Relaxed structures: R-3c InBO3(10-11) on Pnna SnWO4(010)

2 cells of InBO3(10-11) on 2 of SnWO4(010), with [1-210] along [001]; the film is strained by +4.3% and +2.9% in the plane and −2.0% along its normal. The learned potential PET-MAD placed the film on the substrate, for up to three pairs of terminations. DFT then relaxed up to 6 Å on each side of the interface, with the rest of the substrate held and the rest of the film rigid, and the same atoms of each slab alone.

The interface (18 B, 18 In, 118 O, 16 Sn and 16 W atoms), relaxed in r2SCAN+rVV10:
186
Lattice="4.9797 0 0 0 11.1277 0 0 0 56" pbc="T T F"
Sn 3.763 3.904 7.058
Sn 3.763 9.468 7.058
O 4.376 2.086 7.907
O 4.376 7.65 7.907
O 0.465 4.723 7.955
O 0.465 10.286 7.955
O 2.319 0.748 9.04
O 2.748 3.66 8.996
O 2.319 6.312 9.04
O 2.748 9.224 8.996
W 3.699 1.724 9.572
W 1.234 4.558 9.614
W 3.699 7.288 9.572
W 1.234 10.122 9.614
O 4.814 0.427 10.15
O 4.814 5.991 10.15
O 0.26 3.183 10.181
O 0.26 8.746 10.181
O 2.979 2.248 11.242
O 2.979 7.812 11.242
O 1.988 5.019 11.305
O 1.988 10.583 11.305
Sn 1.387 1.391 12.473
Sn 3.593 4.173 12.473
Sn 1.387 6.955 12.473
Sn 3.593 9.737 12.473
O 2.982 0.553 13.69
O 1.998 3.335 13.69
O 2.982 6.117 13.69
O 1.998 8.899 13.69
O 0.001 2.081 14.832
O 4.978 4.863 14.832
O 0.001 7.645 14.832
O 4.978 10.427 14.832
W 3.735 0.894 15.39
W 1.245 3.675 15.39
W 3.735 6.457 15.39
W 1.245 9.239 15.39
O 2.489 2.081 15.947
O 2.491 4.863 15.947
O 2.489 7.645 15.947
O 2.491 10.427 15.947
O 4.487 0.553 17.09
O 0.492 3.335 17.09
O 4.487 6.117 17.09
O 0.492 8.899 17.09
Sn 1.103 1.391 18.306
Sn 3.877 4.173 18.306
Sn 1.103 6.955 18.306
Sn 3.877 9.737 18.306
O 4.487 2.229 19.523
O 0.492 5.011 19.523
O 4.487 7.793 19.523
O 0.492 10.575 19.523
O 2.489 0.701 20.666
O 2.491 3.483 20.666
O 2.489 6.264 20.666
O 2.491 9.046 20.666
W 3.735 1.888 21.223
W 1.245 4.67 21.223
W 3.735 7.452 21.223
W 1.245 10.234 21.223
O 0.001 0.701 21.781
O 4.978 3.483 21.781
O 0.001 6.264 21.781
O 4.978 9.046 21.781
O 2.982 2.229 22.924
O 1.998 5.011 22.924
O 2.982 7.793 22.924
O 1.998 10.575 22.924
Sn 1.387 1.391 24.14
Sn 3.593 4.173 24.14
Sn 1.387 6.955 24.14
Sn 3.593 9.737 24.14
O 2.981 0.529 25.341
O 3.021 6.107 25.28
O 1.988 3.335 25.353
O 1.989 8.881 25.361
O 4.733 2.338 26.468
O 0.117 5.068 26.495
O 4.775 7.851 26.523
O 0.17 10.682 26.569
W 3.763 6.461 26.949
W 1.313 9.392 27.043
W 3.688 1.014 27.073
W 1.271 3.731 27.075
O 2.265 7.429 27.501
O 2.214 1.965 27.562
O 2.601 4.811 27.584
O 2.695 10.35 27.592
O 0.546 3.494 28.737
O 0.705 8.936 28.732
O 4.359 0.907 28.773
O 4.401 6.258 28.79
Sn 1.193 7.079 29.344
Sn 0.831 1.834 29.975
In 3.268 6.162 30.908
O 0.017 7.494 31.032
O 2.392 4.148 31.282
O 4.535 3.002 31.603
B 3.227 3.246 31.954
O 2.158 8.013 31.976
B 0.782 7.972 32.075
O 4.152 5.502 32.794
O 1.585 10.749 32.766
In 0.878 4.035 32.953
O 2.625 2.695 33.077
In 3.245 9.545 33.081
O 0.095 8.342 33.207
B 0.872 0.023 33.836
O 4.442 0.092 33.808
O 1.98 5.719 33.852
B 3.369 5.727 33.911
O 0.104 3.103 34.736
In 3.317 1.704 34.849
O 2.624 8.533 34.823
In 0.811 7.309 34.949
O 1.523 0.385 35.032
O 4.03 5.969 35.096
B 0.82 3.402 35.888
O 2.204 3.411 35.873
B 3.327 8.923 35.939
O 4.707 8.967 35.937
O 4.005 0.853 36.739
O 1.515 6.417 36.739
In 3.299 5.065 36.89
In 0.809 10.629 36.89
O 0.107 3.713 37.038
O 2.597 9.276 37.038
O 1.902 1.177 37.879
B 3.289 1.177 37.879
B 0.799 6.741 37.879
O 4.392 6.741 37.879
O 2.596 4.209 38.722
O 0.106 9.773 38.722
In 0.812 2.855 38.871
In 3.302 8.419 38.871
O 4.004 1.503 39.019
O 1.514 7.067 39.019
B 3.313 4.532 39.861
O 4.699 4.531 39.862
B 0.823 10.096 39.861
O 2.209 10.095 39.862
O 1.515 1.998 40.702
O 4.005 7.562 40.702
In 3.299 0.646 40.852
In 0.809 6.21 40.852
O 2.597 4.858 41.001
O 0.107 10.422 41.001
B 0.799 2.322 41.841
O 4.392 2.322 41.842
O 1.902 7.886 41.842
B 3.289 7.886 41.841
O 0.106 5.354 42.684
O 2.596 10.918 42.684
In 3.302 4 42.833
In 0.812 9.564 42.833
O 1.514 2.648 42.981
O 4.004 8.212 42.981
B 3.306 0.109 43.829
B 0.82 5.691 43.807
O 4.692 0.091 43.864
O 2.202 5.634 43.86
O 1.502 8.512 44.482
O 4.028 3.112 44.722
In 3.299 7.305 44.813
In 0.827 1.788 44.914
O 0.106 6.055 44.933
O 2.583 0.41 44.973
B 0.891 8.864 45.649
O 4.498 8.877 45.824
O 1.973 3.432 45.938
B 3.382 3.507 45.908
O 0.137 0.765 46.73
In 0.794 5.094 46.688
O 1.757 9.121 46.67
O 2.54 6.402 46.771
In 3.38 10.632 46.774
O 4.077 3.966 46.969
B 0.782 0.106 47.784
O 4.649 6.723 47.912
B 3.245 6.861 47.893
O 2.052 0.268 48.144
In 0.843 8.401 48.408
O 4.904 10.258 48.403
O 2.63 7.509 48.918

The strained slab of R-3c InBO3(10-11) alone (18 B, 18 In and 54 O atoms), relaxed in r2SCAN+rVV10:
90
Lattice="4.9797 0 0 0 11.1277 0 0 0 32" pbc="T T F"
O 0.112 7.088 6.963
In 3.293 6.208 7.442
O 2.376 4.351 7.48
O 4.508 3.199 7.733
B 0.723 7.745 7.986
O 2.129 7.883 7.972
B 3.238 3.369 8.091
O 1.553 10.64 8.902
In 0.851 3.984 9.091
O 0.017 8.204 9.108
O 2.589 2.724 9.153
O 4.202 5.488 9.183
In 3.247 9.512 9.177
O 4.425 0.051 9.929
O 1.967 5.731 10.045
B 0.855 11.1 9.961
B 3.341 5.743 10.211
O 0.059 3.067 10.889
O 2.562 8.553 10.93
In 3.282 1.694 10.951
O 1.502 0.367 11.149
In 0.773 7.308 11.051
O 3.961 6.09 11.377
B 0.781 3.371 12.033
O 2.168 3.388 12.005
O 4.657 8.972 12.01
B 3.273 8.921 12.057
O 3.967 0.833 12.88
O 1.478 6.397 12.88
In 3.262 5.045 13.03
In 0.772 10.609 13.03
O 0.07 3.693 13.179
O 2.56 9.257 13.179
O 1.865 1.157 14.02
B 3.251 1.157 14.02
B 0.761 6.721 14.02
O 4.354 6.721 14.02
O 2.558 4.189 14.862
O 0.069 9.753 14.862
In 0.774 2.835 15.011
In 3.264 8.399 15.011
O 3.967 1.483 15.16
O 1.477 7.047 15.16
B 3.276 4.512 16.002
O 4.662 4.511 16.003
B 0.786 10.076 16.002
O 2.172 10.075 16.003
O 1.478 1.979 16.843
O 3.967 7.542 16.843
In 3.262 0.626 16.993
In 0.772 6.19 16.993
O 2.56 4.838 17.142
O 0.07 10.402 17.142
B 0.761 2.302 17.982
O 4.354 2.302 17.982
O 1.865 7.866 17.982
B 3.251 7.866 17.982
O 0.069 5.334 18.825
O 2.558 10.898 18.825
In 3.264 3.981 18.974
In 0.774 9.544 18.974
O 1.477 2.628 19.122
O 3.967 8.192 19.122
B 0.783 5.671 19.947
B 3.269 0.089 19.969
O 4.655 0.071 20.005
O 2.165 5.614 20.001
O 1.464 8.493 20.623
O 3.991 3.093 20.863
In 3.262 7.285 20.953
O 2.545 0.391 21.114
In 0.789 1.768 21.055
O 0.069 6.035 21.073
B 0.854 8.844 21.79
B 3.345 3.487 22.049
O 4.461 8.857 21.965
O 1.935 3.412 22.079
In 0.757 5.074 22.829
O 1.72 9.101 22.811
O 0.1 0.745 22.871
O 2.503 6.382 22.912
In 3.343 10.612 22.915
O 4.04 3.946 23.11
B 0.745 0.086 23.925
B 3.208 6.842 24.034
O 4.612 6.703 24.052
O 2.015 0.249 24.284
In 0.805 8.381 24.549
O 4.866 10.239 24.544
O 2.593 7.489 25.058
